Relaxed structures from a DFT study of a Si dangling bond (backed by one Ge, one O and one Si) near the interface of HfO2/SiO2 on Si0.5Ge0.5(001) strained to Si

They can include metastable forms and reference structures, such as a clean host or a free molecule. Learned potentials proposed many of the starting structures, and made any amorphous part.

A reaction's end (Ge40H4Hf33O130Si82), relaxed in r2SCAN:
289
Lattice="10.8885 0 0 0 10.8885 0 1.0953 -0.3708 38.3968" pbc="T T T"
O 2.845 2.742 0.007
O 8.309 8.119 0.054
Si 9.461 9.265 0.143
Si 4.033 3.854 0.166
Si 1.969 7.046 0.244
Si 4.034 9.431 0.233
Si 1.593 1.733 0.272
Si 7.211 6.961 0.348
Si 7.484 1.801 0.43
Si 9.116 3.611 0.439
Si 0.201 8.1 1.442
Si 2.829 0.085 1.499
Si 5.644 2.742 1.546
Ge 5.6 8.218 1.535
Si 8.475 0.037 1.573
Si 3.025 5.482 1.58
Ge 0.071 2.79 1.679
Si 8.306 5.404 1.684
Si 4.251 1.374 2.914
Si 9.759 6.784 2.941
Ge 1.538 9.51 2.889
Ge 7.014 9.595 2.947
Ge 1.55 4.19 2.982
Ge 4.315 6.834 3.034
Ge 9.748 1.312 3.113
Ge 6.926 4.083 3.069
Si 5.581 0.018 4.348
Si 2.913 2.739 4.309
Si 8.382 8.164 4.299
Si 8.355 2.729 4.423
Si 0.168 5.485 4.413
Si 2.92 8.218 4.36
Ge 5.632 5.478 4.501
Ge 0.254 10.833 4.456
Ge 1.612 1.405 5.809
Ge 6.976 1.352 5.765
Ge 4.186 4.084 5.804
Si 9.719 4.093 5.795
Ge 1.568 6.841 5.764
Ge 7.064 6.87 5.829
Si 4.269 9.547 5.78
Ge 9.672 9.497 5.795
Si 2.951 0.016 7.197
Si 8.351 0.02 7.177
Ge 5.614 2.733 7.19
Si 11.056 2.728 7.19
Si 8.393 5.447 7.202
Si 2.899 5.498 7.2
Si 5.614 8.194 7.194
Ge 11.071 8.159 7.219
Ge 4.266 1.379 8.638
Si 9.695 1.362 8.572
Ge 1.553 4.109 8.576
Ge 6.997 4.111 8.606
Si 4.272 6.814 8.587
Ge 7.02 9.54 8.589
Ge 1.566 9.559 8.607
Ge 9.697 6.803 8.653
Ge 5.677 0.025 10.04
Si 11.003 -0.015 9.969
Si 8.343 2.699 9.975
Si 2.945 2.809 9.998
Si 5.596 5.454 9.997
Si 2.946 8.175 9.978
Si 8.357 8.199 10.037
Ge 11.081 5.437 10.063
Ge 1.546 1.373 11.241
Ge 9.624 4.068 11.413
Ge 6.972 6.809 11.394
Ge 1.592 6.856 11.429
Ge 4.3 9.518 11.413
Si 9.686 9.544 11.448
Ge 7.037 1.392 11.502
Si 4.299 4.119 11.451
Si 2.924 0.088 12.649
Ge 11.047 2.642 12.711
Si 2.975 5.514 12.824
Si 8.303 5.468 12.822
Si 11.057 8.191 12.806
Si 8.338 -0.048 12.918
Si 5.624 2.749 12.88
Ge 5.668 8.173 12.913
Ge 1.552 4.077 14.021
Ge 1.617 9.611 14.043
Si 4.245 1.315 14.158
Si 9.695 6.822 14.167
Ge 9.745 1.289 14.262
Ge 6.966 4.123 14.318
Ge 4.207 6.879 14.381
Ge 7.032 9.525 14.479
Si 2.64 2.512 15.375
Si 10.899 5.224 15.354
Si 0.545 0.192 15.521
Si 8.703 2.98 15.499
Si 3.266 8.792 15.534
Si 5.054 10.441 15.52
Si 5.842 5.772 15.657
Si 8.26 7.833 15.77
O 1.568 1.402 15.925
O 9.817 4.11 15.957
O 7.054 6.781 16.081
H 0.762 5.873 16.45
O 3.1 3.301 16.722
O 8.168 2.215 16.838
H 5.293 0.035 16.911
O 11.21 10.274 16.934
O 2.499 8.683 17.01
O 5.129 5.419 17.075
O 8.952 8.063 17.251
Si 1.299 9.369 17.883
Si 7.877 2.724 18.346
Si 2.616 3.365 18.267
O 6.496 3.562 18.254
O 10.055 5.9 18.326
O 1.092 3.967 18.376
Si 5.325 4.653 18.474
Si 9.812 7.491 18.515
O 11.248 8.236 18.553
O 9.256 3.459 18.825
O 2.698 1.882 18.882
O 3.838 4.198 18.966
Si 10.534 4.481 18.97
O 1.982 10.248 19.056
O 7.473 1.499 19.294
O 5.947 5.587 19.642
Si 2.094 0.763 19.862
O 9.026 7.744 19.944
O 0.596 1.293 20.227
O 6.694 10.074 20.312
O 10.767 4.724 20.542
Si 7.559 0.549 20.584
O 9.157 0.263 20.765
Si 6.415 5.192 21.144
O 2.965 0.597 21.207
Si 10.415 1.041 21.387
O 7.863 4.535 21.397
Si 9.228 7.996 21.54
Hf 6.029 8.805 21.645
O 5.318 4.154 21.777
O 6.416 6.665 21.847
O 10.404 8.953 21.897
O 7.106 1.216 21.976
O 3.289 5.761 21.993
O 10.056 2.423 22.233
Hf 9.751 4.471 22.151
O 4.177 8.236 22.208
O 9.352 6.584 22.394
O 7.893 8.578 22.376
O 2.88 3.149 22.504
Si 3.921 4.369 22.527
O 1.58 7.695 22.479
O 11.064 0.282 22.667
Si 3.045 7.188 22.698
O 5.422 10.283 22.906
Hf 3.178 1.039 23.122
Hf 0.72 9.235 23.447
O 11.323 4.82 23.471
O 2.611 9.959 23.614
Hf 7.617 6.645 23.661
Hf 6.608 0.856 23.866
O 4.933 1.965 23.914
O 1.616 1.816 24.062
O 6.503 5.017 24.147
O 3.87 4.607 24.183
Hf 10.462 1.542 24.289
O 8.436 1.987 24.335
O 8.891 4.872 24.274
O 3.379 7.213 24.373
O 5.913 7.625 24.366
Hf 1.874 3.831 24.501
Hf 4.467 9.199 24.454
O 11.493 7.831 24.985
Hf 10.461 6.035 25.062
O 8.765 7.459 25.114
O 10.663 10.603 25.061
O 6.249 10.153 25.221
Hf 7.534 3.613 25.339
Hf 5.072 5.931 25.311
O 3.744 0.341 25.383
O 11.027 3.079 25.586
O 1.411 5.484 25.794
O 6.611 1.677 25.876
Hf 4.573 2.204 26.051
O 2.746 3.013 26.226
O 5.619 4.017 26.256
Hf 2.186 7.321 26.336
O 3.746 8.777 26.357
O 6.732 6.276 26.649
O 3.791 6.029 26.834
O 9.82 5.998 26.936
O 8.632 9.773 26.851
Hf 6.847 -0.242 27.086
Hf 8.329 7.59 27.111
Hf 10.551 10.422 27.116
O 1.484 0.778 27.174
O 8.027 3.76 27.231
O 1.31 9.122 27.195
Hf 3.049 10.477 27.231
O 9.953 1.455 27.358
Hf 0.968 2.717 27.484
O 4.721 0.89 27.678
O 6.524 8.817 27.884
Hf 6.539 4.917 28.217
O 10.002 7.947 28.348
O 1.973 6.905 28.397
O 7.296 1.135 28.518
O 10.42 3.916 28.528
O 2.271 3.793 28.644
Hf 8.906 2.497 28.703
O 4.935 3.667 28.776
Hf 3.407 5.474 28.818
O 8.052 6.174 28.874
Hf 9.984 5.856 29.078
O 5.254 6.388 29.172
O 2.799 9.723 29.193
O 10.649 10.336 29.2
Hf 0.862 8.514 29.305
Hf 5.628 1.882 29.531
O 0.954 1.869 29.672
O 7.328 3.472 29.729
Hf 5.796 8.327 29.714
O 5.441 10.485 29.985
O 3.759 1.508 30.221
O 11.097 6.938 30.441
Hf 2.387 2.971 30.524
O 9.308 1.883 30.598
O 2.937 5.114 30.705
O 7.411 8.201 30.694
Hf 3.637 10.364 30.844
Hf 10.929 0.492 30.91
O 9.565 4.669 31.06
O 4.431 8.469 31.211
O 0.946 9.362 31.214
O 5.877 2.51 31.565
Hf 7.957 3.245 31.72
O 1.975 0.858 31.925
O 1.083 3.691 31.973
Si 10.604 4.504 32.278
Si 7.738 8.403 32.263
O 3.527 3.381 32.396
O 7.103 4.929 32.402
O 9.199 7.842 32.53
Hf 11.191 7.87 32.47
O 9.908 0.094 32.6
O 2.42 7.214 32.584
O 7.489 9.951 32.632
Si 4.858 2.604 32.841
Hf 2.539 5.186 32.783
O 7.831 1.705 32.949
O 11.26 5.814 32.946
O 3.241 9.839 33.02
O 6.527 7.591 33.081
Si 8.434 0.246 33.243
O 4.289 1.119 33.209
Si 2.776 0.476 33.313
O 4.751 5.944 33.264
Hf 4.083 7.952 33.282
O 9.786 3.58 33.374
Si 6.401 5.938 33.416
O 5.462 3.323 34.176
O 11.219 8.72 34.262
O 1.949 0.775 34.63
O 2.465 5.197 34.744
O 7.208 5.839 34.831
O 8.285 0.064 34.866
Si 10.004 3.431 35.038
O 3.443 7.613 35.14
O 11.528 2.876 35.385
O 8.804 2.511 35.571
O 9.67 4.914 35.569
O 9.282 7.465 35.572
O 3.506 2.54 35.651
Si 5.133 2.797 35.703
Si 10.78 8.136 35.695
O 6.214 1.565 35.832
Si 1.977 1.951 35.758
Si 8.516 6.052 35.786
Si 2.467 6.449 35.764
Si 7.827 1.241 35.874
O 11.848 6.976 36.053
O 10.839 9.211 36.944
O 5.466 3.791 36.956
O 1.887 1.249 37.217
O 2.891 5.879 37.229
O 7.913 5.953 37.291
O 8.159 0.78 37.376
H 5.735 9.609 37.388
H 10.686 3.657 37.502
O 4.008 7.942 38.211

A reaction's end (Ge40H4Hf33O130Si82), relaxed in r2SCAN:
289
Lattice="10.8885 0 0 0 10.8885 0 1.0953 -0.3708 38.3968" pbc="T T T"
O 2.832 2.774 0.018
O 8.144 8.229 0.135
Si 4.02 3.882 0.157
Si 1.863 7.055 0.213
Si 9.411 9.254 0.163
Si 1.615 1.716 0.281
Si 7.16 6.948 0.335
Si 7.482 1.852 0.423
Si 9.117 3.657 0.431
Ge 5.25 8.094 1.175
Si 2.899 0.016 1.38
Si 5.626 2.759 1.54
Si 0.131 8.078 1.463
Si 8.553 0.132 1.559
Ge 0.088 2.834 1.648
Si 3.022 5.545 1.557
Si 8.285 5.43 1.693
H 6.197 9.273 1.858
Ge 1.54 9.537 2.818
Si 4.212 1.363 2.858
Ge 1.554 4.231 2.963
Si 9.726 6.783 2.966
Ge 4.315 6.885 3.038
Ge 9.79 1.391 3.133
Ge 6.907 4.095 3.063
Ge 7.176 9.803 3.09
Si 2.906 2.749 4.277
Si 8.371 8.147 4.334
Si 2.89 8.257 4.335
Si 5.538 0.086 4.372
Si 8.345 2.765 4.429
Si 0.164 5.499 4.418
Ge 0.27 10.841 4.426
Ge 5.616 5.495 4.489
Ge 1.604 1.425 5.793
Ge 6.966 1.398 5.782
Ge 4.163 4.103 5.788
Si 9.712 4.118 5.803
Ge 1.559 6.873 5.756
Ge 7.025 6.88 5.848
Ge 9.669 9.538 5.787
Si 4.247 9.563 5.776
Si 2.941 0.045 7.193
Si 8.336 0.044 7.177
Si 11.047 2.742 7.186
Ge 5.595 2.773 7.196
Si 2.883 5.52 7.19
Si 8.384 5.472 7.208
Si 5.588 8.217 7.203
Ge 11.06 8.185 7.213
Ge 4.257 1.402 8.638
Si 9.684 1.382 8.572
Ge 1.542 4.129 8.57
Ge 6.986 4.138 8.613
Si 4.252 6.83 8.589
Ge 1.556 9.585 8.604
Ge 7.006 9.56 8.588
Ge 9.687 6.831 8.654
Ge 5.666 0.046 10.041
Si 10.992 0.006 9.969
Si 8.332 2.719 9.975
Si 2.933 2.831 9.996
Si 5.583 5.478 10.002
Si 2.93 8.195 9.978
Si 8.345 8.221 10.038
Ge 11.071 5.456 10.058
Ge 1.536 1.394 11.24
Ge 9.615 4.088 11.412
Ge 6.961 6.83 11.397
Ge 1.579 6.874 11.429
Ge 4.288 9.536 11.413
Si 9.675 9.564 11.449
Ge 7.027 1.411 11.503
Si 4.287 4.138 11.452
Si 2.913 0.107 12.646
Ge 11.037 2.661 12.712
Si 2.963 5.532 12.825
Si 8.292 5.485 12.822
Si 11.045 8.208 12.806
Si 8.328 -0.029 12.919
Si 5.613 2.767 12.881
Ge 5.657 8.192 12.916
Ge 1.544 4.093 14.023
Ge 1.608 9.627 14.041
Si 4.234 1.331 14.157
Si 9.685 6.838 14.168
Ge 9.737 1.305 14.261
Ge 6.958 4.138 14.319
Ge 4.199 6.893 14.383
Ge 7.024 9.542 14.483
Si 2.632 2.526 15.376
Si 10.889 5.239 15.356
Si 0.537 0.206 15.522
Si 8.694 2.993 15.501
Si 3.257 8.806 15.531
Si 5.044 10.457 15.52
Si 5.834 5.785 15.66
Si 8.252 7.848 15.774
O 1.558 1.416 15.924
O 9.806 4.125 15.956
O 7.043 6.798 16.08
H 0.752 5.89 16.451
O 3.097 3.31 16.723
O 8.162 2.223 16.837
H 5.278 0.05 16.912
O 11.203 10.286 16.933
O 2.489 8.693 17.005
O 5.127 5.426 17.079
O 8.945 8.069 17.254
Si 1.292 9.379 17.882
Si 7.873 2.727 18.349
Si 2.612 3.372 18.27
O 6.489 3.562 18.255
O 10.054 5.906 18.329
O 1.088 3.973 18.374
Si 5.323 4.658 18.477
Si 9.808 7.497 18.518
O 11.242 8.245 18.551
O 9.252 3.466 18.823
O 2.697 1.889 18.883
O 3.834 4.206 18.968
Si 10.53 4.486 18.972
O 1.98 10.255 19.052
O 7.474 1.501 19.296
O 5.949 5.589 19.643
Si 2.096 0.767 19.864
O 9.023 7.747 19.947
O 0.598 1.296 20.232
O 6.697 10.073 20.314
O 10.767 4.724 20.543
Si 7.562 0.548 20.586
O 9.16 0.263 20.763
Si 6.42 5.19 21.146
O 2.97 0.596 21.206
Si 10.417 1.038 21.39
O 7.868 4.531 21.394
Si 9.23 7.994 21.544
Hf 6.034 8.802 21.648
O 5.324 4.151 21.776
O 6.424 6.663 21.849
O 10.41 8.947 21.898
O 7.11 1.212 21.979
O 3.294 5.756 21.992
O 10.059 2.42 22.236
Hf 9.755 4.467 22.155
O 4.182 8.23 22.205
O 9.353 6.581 22.395
O 7.898 8.578 22.382
O 2.888 3.143 22.504
Si 3.927 4.365 22.528
O 1.586 7.691 22.479
O 11.064 0.276 22.668
Si 3.051 7.183 22.698
O 5.424 10.279 22.909
Hf 3.187 1.033 23.124
Hf 0.726 9.229 23.449
O 11.329 4.813 23.471
O 2.616 9.954 23.614
Hf 7.623 6.641 23.666
Hf 6.615 0.848 23.871
O 4.939 1.958 23.92
O 1.622 1.807 24.06
O 6.51 5.011 24.145
O 3.876 4.604 24.183
Hf 10.468 1.534 24.294
O 8.443 1.979 24.338
O 8.898 4.865 24.274
O 3.385 7.209 24.373
O 5.918 7.619 24.369
Hf 1.882 3.823 24.501
Hf 4.472 9.194 24.459
O 11.5 7.823 24.986
Hf 10.468 6.027 25.065
O 8.773 7.451 25.118
O 10.672 10.594 25.064
O 6.258 10.144 25.223
Hf 7.539 3.605 25.34
Hf 5.08 5.923 25.312
O 3.753 0.329 25.387
O 11.036 3.071 25.586
O 1.419 5.475 25.794
O 6.618 1.667 25.879
Hf 4.581 2.192 26.058
O 2.754 3.002 26.223
O 5.625 4.008 26.255
Hf 2.193 7.312 26.338
O 3.754 8.766 26.361
O 6.742 6.262 26.649
O 3.798 6.021 26.833
O 9.829 5.986 26.938
O 8.641 9.761 26.853
Hf 6.854 -0.258 27.091
Hf 8.337 7.578 27.116
Hf 10.56 10.41 27.12
O 1.495 0.766 27.175
O 8.036 3.748 27.232
O 1.319 9.11 27.199
Hf 3.058 10.464 27.239
O 9.964 1.444 27.357
Hf 0.977 2.705 27.484
O 4.733 0.873 27.682
O 6.537 8.801 27.889
Hf 6.549 4.904 28.219
O 1.981 6.893 28.397
O 10.011 7.935 28.351
O 7.308 1.12 28.52
O 10.43 3.903 28.527
O 2.282 3.78 28.641
Hf 8.917 2.485 28.704
O 4.945 3.648 28.773
Hf 3.416 5.464 28.816
O 8.061 6.162 28.875
Hf 9.993 5.843 29.082
O 5.264 6.373 29.172
O 2.808 9.708 29.2
O 10.661 10.324 29.203
Hf 0.871 8.501 29.31
Hf 5.64 1.866 29.533
O 0.968 1.854 29.672
O 7.338 3.457 29.729
Hf 5.809 8.31 29.724
O 5.453 10.465 29.988
O 3.771 1.488 30.222
O 11.107 6.925 30.443
Hf 2.404 2.955 30.519
O 9.319 1.869 30.598
O 2.952 5.102 30.701
O 7.424 8.183 30.703
Hf 10.942 0.478 30.915
Hf 3.652 10.343 30.853
O 9.575 4.656 31.051
O 4.446 8.451 31.222
O 0.951 9.347 31.219
O 5.889 2.493 31.563
Hf 7.969 3.225 31.721
O 1.987 0.837 31.931
O 1.098 3.678 31.96
Si 10.617 4.487 32.265
Si 7.75 8.383 32.274
O 3.54 3.364 32.39
O 7.116 4.91 32.401
O 9.211 7.822 32.539
Hf 11.203 7.854 32.477
O 9.917 0.08 32.602
O 2.431 7.2 32.593
O 7.501 9.93 32.645
Si 4.868 2.586 32.839
Hf 2.553 5.17 32.777
O 7.836 1.684 32.949
O 11.27 5.795 32.939
O 3.252 9.818 33.03
O 6.538 7.568 33.088
Si 8.444 0.228 33.249
O 4.3 1.1 33.206
Si 2.788 0.456 33.32
O 9.804 3.544 33.349
O 4.76 5.923 33.264
Hf 4.093 7.934 33.305
Si 6.41 5.915 33.416
O 5.469 3.309 34.172
O 11.228 8.704 34.273
O 1.964 0.753 34.639
O 2.454 5.153 34.737
O 7.218 5.81 34.832
O 8.304 0.055 34.874
Si 10.025 3.405 35.015
O 3.443 7.552 35.147
O 11.54 2.85 35.381
O 9.705 4.902 35.515
O 8.817 2.505 35.563
O 9.285 7.446 35.574
O 3.52 2.521 35.652
Si 5.143 2.789 35.702
Si 10.783 8.112 35.699
O 6.234 1.571 35.839
Si 1.992 1.931 35.764
Si 8.542 6.019 35.763
Si 2.457 6.397 35.767
Si 7.841 1.234 35.876
O 11.845 6.947 36.056
O 5.464 3.799 36.948
O 10.814 9.165 36.968
O 1.896 1.243 37.226
O 2.851 5.801 37.235
O 7.988 5.88 37.281
O 8.186 0.792 37.382
H 10.673 3.718 37.494
Si 4.982 9.121 38.038
O 3.671 8.058 38.12

A reaction's end (Ge40H4Hf33O130Si82), relaxed in HSE06:
289
Lattice="10.8885 0 0 0 10.8885 0 1.0953 -0.3708 38.3968" pbc="T T T"
O 2.847 2.729 0.027
O 8.313 8.112 0.076
Si 4.031 3.841 0.176
Si 1.968 7.047 0.248
Si 9.462 9.255 0.153
Si 4.031 9.43 0.24
Si 1.598 1.72 0.282
Si 7.478 1.795 0.445
Si 7.211 6.958 0.357
Si 9.105 3.6 0.457
Si 0.201 8.092 1.449
Si 2.831 0.081 1.51
Ge 5.597 8.214 1.539
Si 8.473 0.028 1.577
Si 5.64 2.735 1.558
Si 3.021 5.476 1.579
Ge 0.068 2.781 1.682
Si 8.303 5.4 1.692
Si 4.249 1.368 2.923
Si 9.758 6.777 2.944
Ge 1.537 9.503 2.893
Ge 1.546 4.186 2.981
Ge 4.312 6.826 3.035
Ge 7.011 9.59 2.951
Ge 9.746 1.304 3.115
Ge 6.923 4.078 3.075
Si 2.909 2.734 4.309
Si 8.381 8.157 4.298
Si 5.578 0.013 4.351
Si 8.355 2.724 4.423
Si 0.164 5.478 4.413
Si 2.919 8.213 4.361
Ge 5.628 5.473 4.506
Ge 0.253 10.825 4.459
Ge 6.974 1.347 5.764
Ge 1.609 1.401 5.809
Ge 4.181 4.079 5.806
Si 9.717 4.087 5.794
Ge 1.566 6.835 5.762
Ge 7.063 6.866 5.83
Si 4.268 9.541 5.78
Ge 9.668 9.491 5.795
Si 2.951 0.011 7.194
Si 8.35 0.017 7.175
Ge 5.612 2.728 7.187
Si 11.052 2.724 7.188
Si 8.393 5.441 7.199
Si 2.896 5.495 7.199
Si 5.611 8.19 7.192
Ge 11.069 8.153 7.216
Ge 4.264 1.375 8.637
Si 9.693 1.358 8.568
Ge 1.55 4.106 8.573
Ge 6.994 4.106 8.602
Si 4.27 6.811 8.582
Ge 7.018 9.536 8.585
Ge 1.565 9.555 8.603
Ge 9.695 6.797 8.652
Ge 5.677 0.021 10.037
Si 11 -0.019 9.961
Si 8.342 2.694 9.969
Si 2.943 2.808 9.993
Si 5.593 5.451 9.989
Si 2.947 8.172 9.973
Si 8.356 8.196 10.031
Ge 11.081 5.432 10.06
Ge 1.544 1.369 11.232
Si 4.297 4.117 11.443
Ge 9.622 4.064 11.409
Ge 6.968 6.807 11.384
Ge 1.592 6.854 11.424
Ge 4.299 9.514 11.41
Si 9.684 9.542 11.439
Ge 7.036 1.389 11.499
Si 2.925 0.089 12.639
Ge 11.044 2.634 12.703
Si 2.979 5.514 12.816
Si 8.3 5.468 12.81
Si 11.053 8.189 12.796
Si 8.338 -0.054 12.909
Si 5.618 2.748 12.87
Ge 5.669 8.169 12.907
Ge 1.552 4.076 14.005
Ge 1.617 9.609 14.029
Si 4.241 1.314 14.147
Si 9.689 6.822 14.154
Ge 9.742 1.283 14.255
Ge 6.962 4.125 14.301
Ge 4.21 6.878 14.378
Ge 7.033 9.519 14.47
Si 10.891 5.221 15.333
Si 2.637 2.511 15.364
Si 0.548 0.192 15.509
Si 8.696 2.981 15.483
Si 3.269 8.795 15.519
Si 5.056 10.44 15.5
Si 5.849 5.772 15.652
Si 8.262 7.831 15.764
O 1.565 1.403 15.902
O 9.808 4.11 15.926
O 7.059 6.78 16.072
H 0.746 5.866 16.435
O 3.088 3.298 16.713
O 8.159 2.225 16.824
H 5.295 0.03 16.892
O 11.222 10.278 16.922
O 2.51 8.693 16.997
O 5.146 5.408 17.07
O 8.958 8.061 17.242
Si 1.31 9.376 17.869
Si 7.88 2.725 18.334
Si 2.609 3.37 18.256
O 6.491 3.549 18.264
O 10.069 5.912 18.326
O 1.092 3.98 18.372
Si 5.327 4.646 18.469
Si 9.823 7.5 18.506
O 11.257 8.244 18.534
O 9.252 3.475 18.799
O 2.683 1.891 18.877
O 3.836 4.198 18.948
Si 10.533 4.488 18.962
O 1.99 10.254 19.043
O 7.499 1.496 19.283
O 5.943 5.577 19.64
Si 2.089 0.766 19.852
O 9.047 7.758 19.937
O 0.588 1.276 20.222
O 6.692 10.08 20.3
O 10.751 4.712 20.535
Si 7.559 0.55 20.576
O 9.152 0.261 20.775
Si 6.404 5.192 21.145
O 2.961 0.611 21.195
Si 10.413 1.036 21.386
O 7.848 4.538 21.41
Si 9.227 7.992 21.536
Hf 6.026 8.803 21.626
O 5.304 4.164 21.78
O 6.402 6.665 21.841
O 10.392 8.945 21.929
O 7.097 1.216 21.963
O 3.281 5.772 22.002
Hf 9.742 4.471 22.148
O 10.056 2.419 22.229
O 4.181 8.241 22.21
O 9.342 6.579 22.382
O 7.884 8.564 22.357
O 2.874 3.164 22.512
Si 3.913 4.382 22.534
O 1.587 7.714 22.481
O 11.063 0.283 22.666
Si 3.047 7.201 22.702
O 5.445 10.267 22.906
Hf 3.162 1.05 23.11
O 11.303 4.815 23.476
Hf 0.725 9.243 23.454
O 2.621 9.971 23.609
Hf 7.609 6.646 23.652
Hf 6.606 0.859 23.853
O 4.918 1.949 23.904
O 1.607 1.829 24.051
O 3.866 4.616 24.186
O 6.499 5.023 24.156
Hf 10.461 1.552 24.281
O 8.431 1.995 24.332
O 8.882 4.878 24.271
O 3.379 7.225 24.374
O 5.911 7.621 24.375
Hf 1.868 3.84 24.506
Hf 4.472 9.206 24.454
O 11.49 7.838 24.987
Hf 10.453 6.042 25.058
O 8.758 7.451 25.11
O 10.666 10.62 25.064
O 6.247 10.167 25.223
Hf 7.527 3.62 25.344
Hf 5.072 5.932 25.321
O 3.739 0.343 25.394
O 11.03 3.076 25.588
O 1.404 5.495 25.784
O 6.602 1.689 25.857
Hf 4.566 2.2 26.037
O 2.74 3.015 26.22
O 5.613 4.019 26.261
Hf 2.184 7.327 26.338
O 3.737 8.785 26.354
O 6.728 6.278 26.659
O 3.783 6.038 26.837
O 8.637 9.775 26.85
O 9.815 6.005 26.934
Hf 6.854 -0.237 27.084
Hf 8.331 7.588 27.11
Hf 10.557 10.435 27.117
O 1.486 0.78 27.185
O 8.015 3.762 27.239
O 1.31 9.128 27.201
Hf 3.048 10.479 27.24
O 9.959 1.463 27.372
Hf 0.966 2.718 27.489
O 4.721 0.905 27.675
O 6.535 8.83 27.89
Hf 6.54 4.925 28.226
O 10.004 7.94 28.349
O 1.97 6.908 28.395
O 7.29 1.147 28.51
O 10.415 3.921 28.529
O 2.271 3.792 28.647
Hf 8.902 2.505 28.708
O 4.938 3.686 28.796
Hf 3.407 5.476 28.82
O 8.055 6.18 28.874
Hf 9.986 5.864 29.075
O 5.247 6.403 29.173
O 2.801 9.724 29.202
O 10.652 10.334 29.197
Hf 0.861 8.516 29.305
Hf 5.626 1.889 29.532
O 0.953 1.874 29.685
O 7.328 3.471 29.738
Hf 5.801 8.339 29.719
O 5.436 10.49 29.976
O 3.762 1.513 30.225
O 11.095 6.941 30.44
Hf 2.388 2.976 30.529
O 9.298 1.875 30.595
O 2.927 5.111 30.703
O 7.411 8.218 30.704
Hf 3.642 10.372 30.849
Hf 10.924 0.49 30.91
O 9.573 4.651 31.084
O 4.445 8.487 31.222
O 0.931 9.361 31.213
O 5.885 2.501 31.574
Hf 7.96 3.243 31.728
O 1.977 0.849 31.927
O 1.098 3.691 31.987
Si 10.617 4.496 32.296
Si 7.747 8.41 32.269
O 3.542 3.392 32.389
O 7.109 4.923 32.421
O 9.205 7.848 32.527
Hf 11.194 7.867 32.473
O 9.912 0.1 32.603
O 2.432 7.217 32.587
O 7.5 9.954 32.649
Si 4.86 2.603 32.843
Hf 2.549 5.191 32.784
O 11.275 5.813 32.941
O 7.846 1.707 32.958
O 3.248 9.843 33.023
O 6.543 7.592 33.086
O 4.281 1.123 33.206
Si 8.444 0.249 33.253
Si 2.775 0.476 33.316
O 4.768 5.957 33.273
Hf 4.093 7.957 33.287
O 9.815 3.578 33.402
Si 6.415 5.943 33.426
O 5.454 3.312 34.184
O 11.214 8.71 34.269
O 1.95 0.778 34.631
O 2.476 5.211 34.744
O 7.22 5.847 34.84
O 8.297 0.067 34.874
Si 10.021 3.425 35.062
O 3.457 7.622 35.144
O 11.541 2.87 35.419
O 8.824 2.5 35.586
O 9.669 4.904 35.593
O 9.296 7.453 35.588
O 3.513 2.522 35.666
Si 5.137 2.784 35.711
Si 10.789 8.131 35.704
O 6.227 1.562 35.831
Si 1.986 1.937 35.773
Si 8.523 6.048 35.8
Si 2.483 6.459 35.765
Si 7.838 1.24 35.883
O 11.867 6.984 36.058
O 5.466 3.769 36.969
O 10.841 9.2 36.957
O 1.904 1.224 37.224
O 2.902 5.89 37.229
O 7.914 5.955 37.3
O 8.154 0.785 37.388
H 5.726 9.609 37.393
H 10.664 3.643 37.517
O 3.999 7.948 38.23
